Relaxed structures from a DFT study of P at the (11-24)[1-100] symmetric tilt grain boundary in hcp Ru

They can include metastable forms and reference structures, such as a clean host or a free molecule. Learned potentials proposed many of the starting structures, and made any amorphous part.

A slab (1 P and 120 Ru atoms, net moment 6.5 μB), relaxed in r2SCAN with the first 20 atoms held:
121
Lattice="4.6836 -6.8859 0 4.6836 6.8859 0 0 0 37.31" pbc="T T F"
Ru 4.282 -0.715 16.455
Ru 2.748 2.728 16.455
Ru 7.431 2.728 16.455
Ru 4.282 6.171 16.455
Ru 5.079 -5.176 17.073
Ru 1.951 -1.733 17.073
Ru 6.635 -1.733 17.073
Ru 5.079 1.71 17.073
Ru 4.288 -2.728 18.237
Ru 2.741 0.715 18.237
Ru 7.425 0.715 18.237
Ru 4.289 4.158 18.237
Ru 5.077 -5.18 19.399
Ru 1.953 -1.737 19.399
Ru 6.638 -1.737 19.399
Ru 5.076 1.706 19.399
Ru 4.279 -0.718 20.015
Ru 2.751 2.725 20.015
Ru 7.434 2.725 20.015
Ru 4.279 6.168 20.015
P 6.473 -0.713 5.937
Ru 7.46 1.665 6.441
Ru 4.289 -1.737 6.456
Ru 2.719 1.717 6.493
Ru 4.28 5.218 6.464
Ru 1.948 -2.773 7.245
Ru 6.654 -2.756 7.226
Ru 5.021 0.697 7.239
Ru 5.089 -6.185 7.28
Ru 4.321 -3.812 7.952
Ru 2.725 -0.387 7.966
Ru 4.302 3.101 7.959
Ru 7.427 -0.364 8.102
Ru 6.633 2.005 8.838
Ru 5.077 -1.446 8.857
Ru 1.947 1.997 8.875
Ru 5.082 5.454 8.854
Ru 4.313 -5.93 9.726
Ru 2.737 -2.521 9.681
Ru 7.413 -2.505 9.706
Ru 4.285 0.937 9.708
Ru 5.076 -3.566 10.536
Ru 1.958 -0.136 10.538
Ru 5.069 3.311 10.52
Ru 6.63 -0.137 10.569
Ru 4.294 -1.191 11.355
Ru 2.736 2.248 11.371
Ru 7.413 2.254 11.359
Ru 4.295 5.694 11.363
Ru 5.091 -5.694 12.221
Ru 1.942 -2.251 12.208
Ru 6.627 -2.249 12.22
Ru 5.084 1.201 12.219
Ru 4.301 -3.312 13.047
Ru 2.727 0.129 13.05
Ru 7.413 0.134 13.059
Ru 4.302 3.577 13.051
Ru 5.073 -0.923 13.898
Ru 1.956 2.519 13.9
Ru 6.638 2.518 13.895
Ru 5.077 5.963 13.895
Ru 4.259 -5.427 14.68
Ru 2.77 -1.988 14.675
Ru 7.454 -1.986 14.677
Ru 4.259 1.456 14.677
Ru 5.047 -3.056 15.61
Ru 1.982 0.386 15.614
Ru 6.666 0.386 15.612
Ru 5.048 3.83 15.612
Ru 5.046 -3.054 20.855
Ru 1.984 0.389 20.855
Ru 6.667 0.388 20.855
Ru 5.046 3.832 20.855
Ru 4.259 -5.437 21.796
Ru 2.771 -1.994 21.796
Ru 7.455 -1.994 21.796
Ru 4.259 1.449 21.796
Ru 5.075 -0.932 22.577
Ru 1.956 2.511 22.577
Ru 6.64 2.511 22.577
Ru 5.075 5.954 22.577
Ru 4.304 -3.317 23.426
Ru 2.726 0.126 23.426
Ru 7.41 0.126 23.426
Ru 4.304 3.569 23.427
Ru 5.084 -5.683 24.243
Ru 1.946 -2.24 24.243
Ru 6.63 -2.24 24.243
Ru 5.084 1.203 24.243
Ru 4.294 -1.198 25.111
Ru 2.736 2.245 25.111
Ru 7.42 2.245 25.111
Ru 4.295 5.688 25.111
Ru 5.077 -3.579 25.938
Ru 1.952 -0.136 25.938
Ru 6.636 -0.136 25.938
Ru 5.077 3.307 25.938
Ru 4.3 -5.955 26.77
Ru 2.729 -2.512 26.77
Ru 7.413 -2.512 26.77
Ru 4.3 0.931 26.77
Ru 5.08 -1.442 27.603
Ru 1.95 2.002 27.603
Ru 6.633 2.001 27.603
Ru 5.08 5.444 27.603
Ru 4.288 -3.831 28.451
Ru 2.743 -0.389 28.452
Ru 7.426 -0.389 28.452
Ru 4.287 3.055 28.451
Ru 5.058 -6.191 29.32
Ru 1.971 -2.748 29.319
Ru 6.654 -2.748 29.319
Ru 5.058 0.694 29.32
Ru 4.313 -1.701 30.047
Ru 2.717 1.741 30.047
Ru 7.4 1.741 30.047
Ru 4.313 5.184 30.047
Ru 5.083 -4.108 30.817
Ru 1.948 -0.664 30.817
Ru 6.632 -0.664 30.817
Ru 5.083 2.778 30.817

A slab (1 P and 119 Ru atoms, net moment 6.8 μB), relaxed in r2SCAN with the first 20 atoms held:
120
Lattice="4.6836 -6.8859 0 4.6836 6.8859 0 0 0 37.31" pbc="T T F"
Ru 4.282 -0.715 16.455
Ru 2.748 2.728 16.455
Ru 7.431 2.728 16.455
Ru 4.282 6.171 16.455
Ru 5.079 -5.176 17.073
Ru 1.951 -1.733 17.073
Ru 6.635 -1.733 17.073
Ru 5.079 1.71 17.073
Ru 4.288 -2.728 18.237
Ru 2.741 0.715 18.237
Ru 7.425 0.715 18.237
Ru 4.289 4.158 18.237
Ru 5.077 -5.18 19.399
Ru 1.953 -1.737 19.399
Ru 6.638 -1.737 19.399
Ru 5.076 1.706 19.399
Ru 4.279 -0.718 20.015
Ru 2.751 2.725 20.015
Ru 7.434 2.725 20.015
Ru 4.279 6.168 20.015
Ru 4.287 -1.723 6.493
Ru 2.744 1.72 6.493
Ru 7.427 1.72 6.493
Ru 4.287 5.163 6.493
Ru 5.06 -6.206 7.266
Ru 1.97 -2.763 7.266
Ru 6.654 -2.763 7.266
Ru 5.059 0.68 7.266
Ru 4.314 -3.807 7.983
Ru 2.715 -0.365 7.982
Ru 7.399 -0.365 7.982
Ru 4.314 3.078 7.983
Ru 5.087 -1.439 8.863
Ru 1.944 2.005 8.863
Ru 6.628 2.004 8.863
Ru 5.087 5.447 8.863
Ru 4.294 -5.95 9.701
Ru 2.736 -2.508 9.701
Ru 7.42 -2.508 9.701
Ru 4.294 0.935 9.701
Ru 5.073 -3.574 10.542
Ru 1.957 -0.13 10.541
Ru 6.641 -0.13 10.541
Ru 5.073 3.312 10.542
Ru 4.295 -1.192 11.364
Ru 2.735 2.251 11.365
Ru 7.418 2.251 11.364
Ru 4.295 5.694 11.364
Ru 5.087 -5.691 12.215
Ru 1.944 -2.248 12.215
Ru 6.628 -2.248 12.215
Ru 5.086 1.194 12.215
Ru 4.302 -3.312 13.053
Ru 2.729 0.132 13.053
Ru 7.412 0.131 13.053
Ru 4.302 3.574 13.053
Ru 5.075 -0.923 13.898
Ru 1.955 2.52 13.898
Ru 6.639 2.52 13.898
Ru 5.075 5.963 13.898
Ru 4.259 -5.429 14.677
Ru 2.771 -1.987 14.676
Ru 7.455 -1.987 14.677
Ru 4.259 1.457 14.677
Ru 5.048 -3.056 15.612
Ru 1.982 0.387 15.612
Ru 6.666 0.386 15.612
Ru 5.048 3.83 15.612
Ru 5.047 -3.055 20.858
Ru 1.984 0.387 20.856
Ru 6.667 0.389 20.854
Ru 5.046 3.832 20.855
Ru 4.258 -5.436 21.793
Ru 2.773 -1.991 21.795
Ru 7.455 -1.993 21.796
Ru 4.26 1.449 21.797
Ru 5.075 -0.933 22.578
Ru 1.958 2.512 22.577
Ru 6.638 2.512 22.576
Ru 5.076 5.956 22.574
Ru 4.304 -3.317 23.428
Ru 2.727 0.125 23.428
Ru 7.41 0.128 23.421
Ru 4.303 3.569 23.426
Ru 5.087 -5.683 24.239
Ru 1.945 -2.246 24.249
Ru 6.632 -2.239 24.244
Ru 5.082 1.201 24.246
Ru 4.298 -1.199 25.118
Ru 2.737 2.244 25.109
Ru 7.418 2.249 25.107
Ru 4.292 5.69 25.11
Ru 5.079 -3.578 25.943
Ru 1.955 -0.132 25.938
Ru 6.628 -0.135 25.921
Ru 5.076 3.305 25.938
Ru 4.308 -5.945 26.747
Ru 2.728 -2.514 26.778
Ru 7.411 -2.51 26.786
Ru 4.299 0.927 26.767
Ru 5.079 -1.446 27.612
Ru 1.95 2.007 27.607
Ru 6.636 2.005 27.612
Ru 5.08 5.444 27.603
Ru 7.433 -0.379 28.403
Ru 4.284 -3.843 28.469
Ru 2.744 -0.398 28.461
Ru 4.284 3.073 28.452
Ru 5.071 -6.188 29.282
Ru 6.65 -2.77 29.341
Ru 1.954 -2.742 29.338
Ru 5.049 0.698 29.283
Ru 4.34 5.192 30.033
Ru 4.293 -1.74 30.069
Ru 2.727 1.735 30.067
Ru 7.388 1.751 30.078
P 6.557 -0.682 30.569
Ru 5.086 -4.193 30.825
Ru 1.941 -0.627 30.824
Ru 5.05 2.791 30.824

A slab (1 P and 120 Ru atoms, net moment 5.6 μB), relaxed in r2SCAN with the first 20 atoms held:
121
Lattice="4.6836 -6.8859 0 4.6836 6.8859 0 0 0 37.31" pbc="T T F"
Ru 4.282 -0.715 16.455
Ru 2.748 2.728 16.455
Ru 7.431 2.728 16.455
Ru 4.282 6.171 16.455
Ru 5.079 -5.176 17.073
Ru 1.951 -1.733 17.073
Ru 6.635 -1.733 17.073
Ru 5.079 1.71 17.073
Ru 4.288 -2.728 18.237
Ru 2.741 0.715 18.237
Ru 7.425 0.715 18.237
Ru 4.289 4.158 18.237
Ru 5.077 -5.18 19.399
Ru 1.953 -1.737 19.399
Ru 6.638 -1.737 19.399
Ru 5.076 1.706 19.399
Ru 4.279 -0.718 20.015
Ru 2.751 2.725 20.015
Ru 7.434 2.725 20.015
Ru 4.279 6.168 20.015
P 3.541 0.03 5.531
Ru 4.324 -1.877 6.437
Ru 7.441 1.74 6.47
Ru 2.706 1.89 6.488
Ru 4.241 5.144 6.496
Ru 6.642 -2.666 7.214
Ru 5.085 0.673 7.233
Ru 5.042 -6.21 7.284
Ru 1.971 -2.778 7.272
Ru 2.719 -0.347 7.919
Ru 4.298 -3.834 8.03
Ru 7.404 -0.337 7.993
Ru 4.341 3.089 8.024
Ru 5.073 -1.434 8.857
Ru 1.92 2.007 8.885
Ru 6.629 2.023 8.852
Ru 5.087 5.442 8.851
Ru 4.293 -5.962 9.711
Ru 2.735 -2.499 9.704
Ru 7.414 -2.509 9.694
Ru 4.288 0.929 9.693
Ru 1.96 -0.129 10.524
Ru 6.634 -0.133 10.543
Ru 5.071 3.307 10.547
Ru 5.078 -3.576 10.552
Ru 4.296 -1.192 11.365
Ru 2.735 2.254 11.36
Ru 7.415 2.253 11.364
Ru 4.296 5.694 11.361
Ru 5.091 -5.695 12.214
Ru 1.942 -2.247 12.215
Ru 6.629 -2.245 12.218
Ru 5.082 1.195 12.213
Ru 4.3 -3.314 13.053
Ru 2.727 0.133 13.051
Ru 7.411 0.133 13.05
Ru 4.3 3.575 13.056
Ru 5.074 -0.922 13.896
Ru 1.955 2.523 13.9
Ru 6.638 2.52 13.896
Ru 5.075 5.963 13.899
Ru 4.259 -5.429 14.677
Ru 2.77 -1.985 14.677
Ru 7.455 -1.986 14.679
Ru 4.259 1.457 14.678
Ru 5.048 -3.056 15.612
Ru 1.983 0.386 15.61
Ru 6.665 0.386 15.612
Ru 5.049 3.829 15.613
Ru 5.046 -3.054 20.855
Ru 1.984 0.389 20.855
Ru 6.668 0.388 20.855
Ru 5.046 3.832 20.855
Ru 4.259 -5.437 21.796
Ru 2.771 -1.994 21.796
Ru 7.455 -1.994 21.796
Ru 4.259 1.449 21.796
Ru 5.075 -0.932 22.576
Ru 1.956 2.511 22.577
Ru 6.64 2.511 22.577
Ru 5.075 5.954 22.577
Ru 4.304 -3.317 23.426
Ru 2.726 0.126 23.426
Ru 7.41 0.126 23.426
Ru 4.304 3.569 23.426
Ru 5.084 -5.683 24.243
Ru 1.947 -2.24 24.243
Ru 6.63 -2.24 24.243
Ru 5.084 1.203 24.243
Ru 4.295 -1.198 25.111
Ru 2.736 2.245 25.111
Ru 7.42 2.245 25.111
Ru 4.295 5.688 25.111
Ru 5.077 -3.579 25.938
Ru 1.952 -0.136 25.938
Ru 6.636 -0.136 25.938
Ru 5.077 3.307 25.938
Ru 4.3 -5.955 26.77
Ru 2.729 -2.512 26.77
Ru 7.413 -2.512 26.77
Ru 4.3 0.931 26.77
Ru 5.08 -1.442 27.603
Ru 1.95 2.002 27.603
Ru 6.634 2.002 27.603
Ru 5.08 5.444 27.603
Ru 4.288 -3.831 28.451
Ru 2.743 -0.389 28.452
Ru 7.426 -0.389 28.452
Ru 4.287 3.055 28.451
Ru 5.058 -6.191 29.32
Ru 1.971 -2.748 29.319
Ru 6.654 -2.748 29.319
Ru 5.058 0.694 29.32
Ru 4.313 -1.701 30.047
Ru 2.717 1.742 30.047
Ru 7.4 1.742 30.047
Ru 4.313 5.185 30.047
Ru 5.083 -4.108 30.817
Ru 1.948 -0.664 30.817
Ru 6.632 -0.663 30.817
Ru 5.083 2.778 30.817

A slab (1 P and 120 Ru atoms, net moment 6.7 μB), relaxed in r2SCAN with the first 20 atoms held:
121
Lattice="4.6836 -6.8859 0 4.6836 6.8859 0 0 0 37.31" pbc="T T F"
Ru 4.282 -0.715 16.455
Ru 2.748 2.728 16.455
Ru 7.431 2.728 16.455
Ru 4.282 6.171 16.455
Ru 5.079 -5.176 17.073
Ru 1.951 -1.733 17.073
Ru 6.635 -1.733 17.073
Ru 5.079 1.71 17.073
Ru 4.288 -2.728 18.237
Ru 2.741 0.715 18.237
Ru 7.425 0.715 18.237
Ru 4.289 4.158 18.237
Ru 5.077 -5.18 19.399
Ru 1.953 -1.737 19.399
Ru 6.638 -1.737 19.399
Ru 5.076 1.706 19.399
Ru 4.279 -0.718 20.015
Ru 2.751 2.725 20.015
Ru 7.434 2.725 20.015
Ru 4.279 6.168 20.015
Ru 4.287 -1.723 6.493
Ru 2.744 1.72 6.493
Ru 7.427 1.72 6.493
Ru 4.287 5.163 6.493
Ru 5.06 -6.206 7.266
Ru 1.97 -2.763 7.266
Ru 6.654 -2.763 7.266
Ru 5.06 0.68 7.266
Ru 4.314 -3.807 7.983
Ru 2.715 -0.365 7.982
Ru 7.399 -0.365 7.982
Ru 4.314 3.078 7.983
Ru 5.087 -1.439 8.863
Ru 1.944 2.005 8.863
Ru 6.628 2.005 8.863
Ru 5.087 5.447 8.863
Ru 4.294 -5.95 9.701
Ru 2.736 -2.508 9.701
Ru 7.42 -2.508 9.701
Ru 4.294 0.935 9.701
Ru 5.073 -3.574 10.542
Ru 1.957 -0.13 10.541
Ru 6.641 -0.13 10.541
Ru 5.073 3.312 10.541
Ru 4.295 -1.191 11.364
Ru 2.735 2.251 11.365
Ru 7.418 2.251 11.365
Ru 4.295 5.694 11.364
Ru 5.087 -5.692 12.215
Ru 1.944 -2.248 12.215
Ru 6.628 -2.248 12.215
Ru 5.087 1.194 12.215
Ru 4.302 -3.312 13.053
Ru 2.729 0.131 13.053
Ru 7.412 0.132 13.053
Ru 4.302 3.574 13.053
Ru 5.075 -0.923 13.898
Ru 1.955 2.52 13.898
Ru 6.639 2.52 13.898
Ru 5.075 5.963 13.898
Ru 4.259 -5.429 14.676
Ru 2.771 -1.986 14.677
Ru 7.455 -1.987 14.677
Ru 4.26 1.457 14.676
Ru 5.048 -3.056 15.612
Ru 1.982 0.387 15.612
Ru 6.666 0.386 15.612
Ru 5.048 3.83 15.612
Ru 5.047 -3.054 20.855
Ru 1.983 0.388 20.855
Ru 6.667 0.389 20.855
Ru 5.047 3.832 20.856
Ru 4.259 -5.437 21.794
Ru 2.769 -1.993 21.798
Ru 7.455 -1.994 21.795
Ru 4.259 1.448 21.795
Ru 5.075 -0.932 22.576
Ru 1.955 2.51 22.578
Ru 6.64 2.513 22.573
Ru 5.074 5.953 22.578
Ru 4.304 -3.318 23.423
Ru 2.724 0.126 23.426
Ru 7.412 0.126 23.429
Ru 4.303 3.567 23.429
Ru 5.082 -5.685 24.246
Ru 1.946 -2.24 24.249
Ru 6.631 -2.238 24.244
Ru 5.085 1.204 24.238
Ru 4.295 -1.198 25.105
Ru 7.424 2.244 25.103
Ru 2.734 2.252 25.106
Ru 4.293 5.685 25.117
Ru 5.08 -3.583 25.931
Ru 1.952 -0.136 25.947
Ru 6.636 -0.136 25.939
Ru 5.073 3.309 25.943
Ru 4.29 0.925 26.744
Ru 4.3 -5.959 26.774
Ru 2.733 -2.505 26.774
Ru 7.41 -2.514 26.79
Ru 5.073 -1.438 27.598
Ru 1.943 2.003 27.596
Ru 6.652 2.02 27.58
Ru 5.081 5.432 27.622
Ru 4.292 -3.838 28.438
Ru 2.733 -0.398 28.459
Ru 7.421 -0.383 28.46
Ru 4.295 3.058 28.476
Ru 5.088 0.695 29.209
Ru 5.069 -6.213 29.334
Ru 1.98 -2.755 29.349
Ru 6.643 -2.728 29.341
Ru 7.433 1.762 30.033
Ru 4.315 -1.696 30.091
Ru 2.679 1.756 30.07
Ru 4.29 5.173 30.069
Ru 5.057 -4.109 30.817
Ru 6.63 -0.612 30.846
Ru 1.947 -0.679 30.854
Ru 5.119 2.726 30.867
P 4.128 0.344 31.374

A slab (1 P and 120 Ru atoms, net moment 2.8 μB), relaxed in r2SCAN with the first 20 atoms held:
121
Lattice="4.6836 -6.8859 0 4.6836 6.8859 0 0 0 37.31" pbc="T T F"
Ru 4.282 -0.715 16.455
Ru 2.748 2.728 16.455
Ru 7.431 2.728 16.455
Ru 4.282 6.171 16.455
Ru 5.079 -5.176 17.073
Ru 1.951 -1.733 17.073
Ru 6.635 -1.733 17.073
Ru 5.079 1.71 17.073
Ru 4.288 -2.728 18.237
Ru 2.741 0.715 18.237
Ru 7.425 0.715 18.237
Ru 4.289 4.158 18.237
Ru 5.077 -5.18 19.399
Ru 1.953 -1.737 19.399
Ru 6.638 -1.737 19.399
Ru 5.076 1.706 19.399
Ru 4.279 -0.718 20.015
Ru 2.751 2.725 20.015
Ru 7.434 2.725 20.015
Ru 4.279 6.168 20.015
P 6.475 -0.711 5.938
Ru 7.457 1.664 6.44
Ru 4.287 -1.735 6.456
Ru 2.718 1.717 6.491
Ru 4.278 5.222 6.462
Ru 1.95 -2.773 7.244
Ru 6.654 -2.754 7.227
Ru 5.021 0.699 7.239
Ru 5.088 -6.184 7.277
Ru 4.321 -3.811 7.952
Ru 2.724 -0.388 7.966
Ru 4.301 3.101 7.962
Ru 7.427 -0.363 8.104
Ru 6.633 2.006 8.838
Ru 5.077 -1.446 8.857
Ru 1.948 1.997 8.873
Ru 5.082 5.454 8.853
Ru 4.314 -5.93 9.725
Ru 2.737 -2.521 9.682
Ru 7.412 -2.504 9.705
Ru 4.285 0.937 9.708
Ru 5.077 -3.566 10.536
Ru 1.958 -0.136 10.538
Ru 5.069 3.311 10.521
Ru 6.63 -0.137 10.569
Ru 4.295 -1.191 11.355
Ru 2.736 2.249 11.371
Ru 7.414 2.254 11.359
Ru 4.295 5.695 11.363
Ru 5.091 -5.694 12.221
Ru 1.942 -2.251 12.208
Ru 6.627 -2.249 12.22
Ru 5.084 1.202 12.219
Ru 4.302 -3.312 13.047
Ru 2.727 0.129 13.05
Ru 7.413 0.134 13.059
Ru 4.302 3.577 13.052
Ru 5.073 -0.922 13.898
Ru 1.956 2.519 13.9
Ru 6.638 2.518 13.895
Ru 5.077 5.964 13.895
Ru 4.259 -5.427 14.68
Ru 2.77 -1.987 14.676
Ru 7.454 -1.986 14.677
Ru 4.258 1.456 14.676
Ru 5.047 -3.056 15.61
Ru 1.982 0.386 15.614
Ru 6.666 0.385 15.612
Ru 5.048 3.83 15.612
Ru 5.046 -3.054 20.855
Ru 1.984 0.389 20.855
Ru 6.667 0.388 20.855
Ru 5.046 3.832 20.855
Ru 4.259 -5.437 21.796
Ru 2.771 -1.994 21.796
Ru 7.455 -1.994 21.796
Ru 4.259 1.449 21.796
Ru 5.075 -0.932 22.577
Ru 1.956 2.511 22.577
Ru 6.64 2.511 22.577
Ru 5.075 5.954 22.577
Ru 4.304 -3.317 23.426
Ru 2.726 0.126 23.426
Ru 7.41 0.126 23.426
Ru 4.304 3.569 23.427
Ru 5.084 -5.683 24.243
Ru 1.946 -2.24 24.243
Ru 6.63 -2.24 24.243
Ru 5.084 1.203 24.243
Ru 4.294 -1.198 25.111
Ru 2.736 2.245 25.11
Ru 7.42 2.245 25.111
Ru 4.295 5.688 25.111
Ru 5.077 -3.579 25.938
Ru 1.952 -0.136 25.938
Ru 6.636 -0.136 25.938
Ru 5.077 3.307 25.938
Ru 4.3 -5.955 26.77
Ru 2.729 -2.512 26.77
Ru 7.413 -2.512 26.77
Ru 4.3 0.931 26.77
Ru 5.08 -1.442 27.603
Ru 1.95 2.002 27.603
Ru 6.633 2.001 27.603
Ru 5.08 5.444 27.603
Ru 4.288 -3.831 28.451
Ru 2.743 -0.389 28.452
Ru 7.426 -0.389 28.452
Ru 4.287 3.055 28.451
Ru 5.058 -6.191 29.32
Ru 1.971 -2.748 29.319
Ru 6.654 -2.748 29.319
Ru 5.058 0.694 29.32
Ru 4.313 -1.701 30.047
Ru 2.717 1.742 30.047
Ru 7.4 1.742 30.047
Ru 4.313 5.185 30.047
Ru 5.083 -4.108 30.816
Ru 1.948 -0.664 30.817
Ru 6.632 -0.664 30.817
Ru 5.083 2.778 30.816

A slab (1 P and 120 Ru atoms, net moment 3.4 μB), relaxed in r2SCAN with the first 20 atoms held:
121
Lattice="4.6836 -6.8859 0 4.6836 6.8859 0 0 0 37.31" pbc="T T F"
Ru 4.282 -0.715 16.455
Ru 2.748 2.728 16.455
Ru 7.431 2.728 16.455
Ru 4.282 6.171 16.455
Ru 5.079 -5.176 17.073
Ru 1.951 -1.733 17.073
Ru 6.635 -1.733 17.073
Ru 5.079 1.71 17.073
Ru 4.288 -2.728 18.237
Ru 2.741 0.715 18.237
Ru 7.425 0.715 18.237
Ru 4.289 4.158 18.237
Ru 5.077 -5.18 19.399
Ru 1.953 -1.737 19.399
Ru 6.638 -1.737 19.399
Ru 5.076 1.706 19.399
Ru 4.279 -0.718 20.015
Ru 2.751 2.725 20.015
Ru 7.434 2.725 20.015
Ru 4.279 6.168 20.015
Ru 4.287 -1.723 6.493
Ru 2.744 1.72 6.493
Ru 7.427 1.72 6.493
Ru 4.287 5.163 6.493
Ru 5.06 -6.206 7.266
Ru 1.97 -2.763 7.266
Ru 6.654 -2.763 7.266
Ru 5.059 0.68 7.266
Ru 4.314 -3.807 7.983
Ru 2.715 -0.365 7.982
Ru 7.399 -0.365 7.982
Ru 4.314 3.079 7.983
Ru 5.087 -1.439 8.863
Ru 1.944 2.005 8.863
Ru 6.628 2.005 8.863
Ru 5.087 5.447 8.863
Ru 4.294 -5.95 9.701
Ru 2.736 -2.508 9.701
Ru 7.42 -2.508 9.701
Ru 4.294 0.935 9.701
Ru 5.073 -3.574 10.542
Ru 1.957 -0.13 10.541
Ru 6.641 -0.13 10.541
Ru 5.073 3.312 10.541
Ru 4.295 -1.191 11.364
Ru 2.735 2.251 11.365
Ru 7.418 2.251 11.365
Ru 4.295 5.694 11.364
Ru 5.087 -5.692 12.215
Ru 1.944 -2.248 12.215
Ru 6.628 -2.248 12.215
Ru 5.087 1.194 12.215
Ru 4.302 -3.312 13.053
Ru 2.729 0.131 13.053
Ru 7.412 0.132 13.053
Ru 4.302 3.574 13.053
Ru 5.075 -0.923 13.898
Ru 1.955 2.52 13.898
Ru 6.639 2.52 13.898
Ru 5.075 5.963 13.898
Ru 4.259 -5.429 14.676
Ru 2.771 -1.986 14.677
Ru 7.455 -1.987 14.677
Ru 4.26 1.457 14.676
Ru 5.048 -3.056 15.612
Ru 1.982 0.387 15.612
Ru 6.666 0.386 15.612
Ru 5.048 3.83 15.612
Ru 5.047 -3.054 20.855
Ru 1.983 0.388 20.855
Ru 6.667 0.389 20.855
Ru 5.047 3.832 20.856
Ru 4.259 -5.437 21.794
Ru 2.77 -1.993 21.798
Ru 7.455 -1.994 21.795
Ru 4.259 1.448 21.795
Ru 5.075 -0.932 22.576
Ru 1.955 2.51 22.578
Ru 6.64 2.513 22.573
Ru 5.074 5.953 22.578
Ru 4.304 -3.318 23.423
Ru 2.724 0.126 23.426
Ru 7.412 0.126 23.429
Ru 4.303 3.567 23.429
Ru 5.082 -5.685 24.246
Ru 1.946 -2.24 24.249
Ru 6.631 -2.238 24.244
Ru 5.085 1.204 24.238
Ru 4.295 -1.198 25.105
Ru 7.424 2.243 25.104
Ru 2.734 2.251 25.106
Ru 4.293 5.685 25.117
Ru 5.08 -3.583 25.931
Ru 1.953 -0.136 25.947
Ru 6.636 -0.136 25.939
Ru 5.073 3.309 25.943
Ru 4.29 0.925 26.743
Ru 4.3 -5.96 26.774
Ru 2.734 -2.506 26.774
Ru 7.41 -2.514 26.789
Ru 5.072 -1.438 27.598
Ru 1.943 2.002 27.596
Ru 6.652 2.019 27.58
Ru 5.081 5.432 27.622
Ru 4.293 -3.838 28.441
Ru 2.733 -0.399 28.459
Ru 7.421 -0.384 28.46
Ru 4.295 3.058 28.476
Ru 5.087 0.695 29.207
Ru 5.069 -6.214 29.334
Ru 1.979 -2.755 29.349
Ru 6.642 -2.729 29.339
Ru 7.431 1.762 30.036
Ru 4.314 -1.695 30.089
Ru 2.68 1.756 30.069
Ru 4.291 5.173 30.069
Ru 5.056 -4.112 30.819
Ru 6.628 -0.608 30.847
Ru 1.945 -0.679 30.853
Ru 5.116 2.723 30.869
P 4.129 0.345 31.374
